Relaxed structures: P213 RuSi(100) on P42/mnm MgF2(100)

2 cells of RuSi(100) on 3 of MgF2(100), with [010] along [010]; the film is strained by −2.4% and −3.4% in the plane and +4.2% along its normal. The learned potential PET-MAD placed the film on the substrate, for up to three pairs of terminations. DFT then relaxed up to 6 Å on each side of the interface, with the rest of the substrate held and the rest of the film rigid, and the same atoms of each slab alone.

The interface (48 F, 24 Mg, 40 Ru and 40 Si atoms), relaxed in r2SCAN+rVV10:
152
Lattice="0 4.5863 0 -9.08 0 0 0 0 56" pbc="T T F"
F -6.054 1.638 6.645
F -3.028 1.638 6.645
F -0.001 1.638 6.645
Mg -7.567 2.237 7.627
Mg -4.541 2.237 7.627
Mg -1.514 2.237 7.627
F -6.054 3.308 8.474
F -3.027 3.308 8.474
F 0 3.308 8.474
F -7.567 0.953 9.087
F -4.541 0.953 9.087
F -1.514 0.953 9.087
Mg -6.054 0.003 9.965
Mg -3.027 0.003 9.965
Mg -0.001 0.003 9.965
F -7.567 3.659 10.853
F -4.54 3.659 10.853
F -1.514 3.659 10.853
F -6.053 1.375 11.374
F -3.027 1.375 11.374
F 0 1.375 11.374
Mg -7.567 2.293 12.275
Mg -4.54 2.293 12.275
Mg -1.513 2.293 12.275
F -6.053 3.198 13.18
F -3.027 3.198 13.18
F 0 3.198 13.18
F -7.567 0.905 13.663
F -4.54 0.905 13.663
F -1.513 0.905 13.663
Mg -6.053 0 14.568
Mg -3.027 0 14.568
Mg 0 0 14.568
F -7.567 3.682 15.473
F -4.54 3.682 15.473
F -1.513 3.682 15.473
F -6.053 1.388 15.956
F -3.027 1.388 15.956
F 0 1.388 15.956
Mg -7.567 2.293 16.861
Mg -4.54 2.293 16.861
Mg -1.513 2.293 16.861
F -6.053 3.198 17.766
F -3.027 3.198 17.766
F 0 3.198 17.766
F -7.567 0.905 18.249
F -4.54 0.905 18.249
F -1.513 0.905 18.249
Mg -6.053 0 19.154
Mg -3.027 0 19.154
Mg 0 0 19.154
F -7.568 3.649 20.005
F -4.527 3.645 20.034
F -1.518 3.646 20.028
F -9.079 1.34 20.613
F -6.037 1.344 20.608
F -3.021 1.351 20.611
Mg -7.557 2.333 21.444
Mg -4.519 2.306 21.5
Mg -1.516 2.305 21.482
F -6.04 3.324 22.222
F -0.006 3.317 22.241
F -3 3.288 22.343
F -4.504 1.024 23.038
F -1.53 1.042 23.027
F -7.538 1.092 22.96
Mg -9.039 0.026 23.701
Mg -6.061 4.567 23.722
Mg -3.002 4.505 23.897
F -4.619 3.548 24.483
F -7.56 3.669 24.458
F -1.371 3.702 24.65
Ru -0.15 3.868 26.642
Ru -4.574 3.846 26.678
Si -8.398 1.538 26.796
Si -3.807 1.528 26.826
Si -6.928 3.78 27.47
Si -2.376 3.769 27.564
Ru -6.101 1.573 27.691
Ru -1.536 1.567 27.771
Ru -8.271 0.501 29.03
Ru -3.751 0.52 29.07
Si -4.67 2.92 29.058
Si -0.116 2.921 29.077
Si -6.086 0.625 29.928
Si -1.552 0.634 29.974
Ru -7.03 2.783 30.127
Ru -2.503 2.799 30.149
Ru -4.783 3.902 31.422
Ru -0.231 3.899 31.417
Si -8.388 1.486 31.574
Si -3.859 1.487 31.576
Si -6.957 3.784 32.359
Si -2.417 3.784 32.359
Ru -6.032 1.615 32.56
Ru -1.492 1.615 32.56
Ru -8.303 0.477 33.844
Ru -3.763 0.477 33.844
Si -4.692 2.892 34.052
Si -0.152 2.892 34.052
Si -6.116 0.603 34.806
Si -1.576 0.603 34.806
Ru -7.042 2.771 35.006
Ru -2.501 2.771 35.006
Ru -4.77 3.914 36.294
Ru -0.23 3.914 36.294
Si -8.381 1.498 36.496
Si -3.841 1.498 36.496
Si -6.957 3.784 37.257
Si -2.417 3.784 37.257
Ru -6.032 1.615 37.457
Ru -1.492 1.615 37.457
Ru -8.303 0.477 38.742
Ru -3.763 0.477 38.742
Si -4.692 2.892 38.949
Si -0.152 2.892 38.949
Si -6.116 0.603 39.703
Si -1.576 0.603 39.703
Ru -7.042 2.771 39.903
Ru -2.501 2.771 39.903
Ru -4.77 3.914 41.191
Ru -0.23 3.914 41.191
Si -8.381 1.498 41.393
Si -3.841 1.498 41.393
Si -6.957 3.784 42.154
Si -2.417 3.784 42.154
Ru -6.032 1.615 42.354
Ru -1.492 1.615 42.354
Ru -8.303 0.477 43.639
Ru -3.763 0.477 43.639
Si -4.692 2.892 43.847
Si -0.152 2.892 43.847
Si -6.117 0.597 44.598
Si -1.577 0.597 44.598
Ru -7.04 2.779 44.788
Ru -2.5 2.779 44.788
Ru -4.77 3.882 46.083
Ru -0.23 3.882 46.083
Si -8.389 1.467 46.239
Si -3.849 1.467 46.239
Ru -6.05 1.573 47.148
Ru -1.51 1.573 47.148
Si -6.962 3.77 47.1
Si -2.422 3.77 47.1
Ru -8.37 0.559 48.492
Ru -3.83 0.559 48.492
Si -4.662 2.925 48.65
Si -0.121 2.925 48.65
Si -6.104 0.551 49.406
Si -1.565 0.551 49.406
Ru -6.9 2.851 49.447
Ru -2.36 2.851 49.447

The strained slab of P213 RuSi(100) alone (40 Ru and 40 Si atoms), relaxed in r2SCAN+rVV10:
80
Lattice="0 4.5863 0 -9.08 0 0 0 0 35.84" pbc="T T F"
Si -8.346 1.558 6.616
Si -3.806 1.558 6.616
Ru -4.578 3.857 6.554
Ru -0.038 3.857 6.554
Si -6.867 3.853 7.304
Si -2.327 3.853 7.304
Ru -6.045 1.631 7.549
Ru -1.505 1.631 7.549
Ru -8.229 0.579 8.874
Ru -3.689 0.579 8.874
Si -4.608 2.975 8.892
Si -0.068 2.975 8.892
Si -6.037 0.693 9.775
Si -1.497 0.693 9.775
Ru -6.985 2.852 9.953
Ru -2.445 2.852 9.953
Ru -4.723 3.962 11.236
Ru -0.183 3.962 11.236
Si -8.338 1.55 11.398
Si -3.798 1.55 11.398
Si -6.904 3.844 12.179
Si -2.364 3.844 12.179
Ru -5.979 1.675 12.379
Ru -1.439 1.675 12.379
Ru -8.25 0.537 13.664
Ru -3.71 0.537 13.664
Si -4.639 2.952 13.871
Si -0.099 2.952 13.871
Si -6.063 0.662 14.625
Si -1.523 0.662 14.625
Ru -6.988 2.831 14.825
Ru -2.448 2.831 14.825
Ru -4.716 3.974 16.113
Ru -0.176 3.974 16.113
Si -8.328 1.558 16.315
Si -3.788 1.558 16.315
Si -6.904 3.844 17.076
Si -2.364 3.844 17.076
Ru -5.979 1.675 17.276
Ru -1.439 1.675 17.276
Ru -8.25 0.537 18.561
Ru -3.71 0.537 18.561
Si -4.639 2.952 18.768
Si -0.099 2.952 18.768
Si -6.063 0.662 19.522
Si -1.523 0.662 19.522
Ru -6.988 2.831 19.722
Ru -2.448 2.831 19.722
Ru -4.716 3.974 21.01
Ru -0.176 3.974 21.01
Si -8.328 1.558 21.212
Si -3.788 1.558 21.212
Si -6.904 3.844 21.973
Si -2.364 3.844 21.973
Ru -5.979 1.675 22.173
Ru -1.439 1.675 22.173
Ru -8.25 0.537 23.458
Ru -3.71 0.537 23.458
Si -4.639 2.952 23.666
Si -0.099 2.952 23.666
Si -6.064 0.657 24.417
Si -1.524 0.657 24.417
Ru -6.987 2.838 24.607
Ru -2.447 2.838 24.607
Ru -4.717 3.942 25.902
Ru -0.177 3.942 25.902
Si -8.336 1.527 26.058
Si -3.796 1.527 26.058
Si -6.909 3.829 26.919
Si -2.369 3.829 26.919
Ru -5.996 1.633 26.967
Ru -1.456 1.633 26.967
Ru -8.316 0.619 28.311
Ru -3.776 0.619 28.311
Si -4.608 2.985 28.469
Si -0.068 2.985 28.469
Si -6.051 0.611 29.225
Si -1.511 0.611 29.225
Ru -6.847 2.911 29.266
Ru -2.307 2.911 29.266
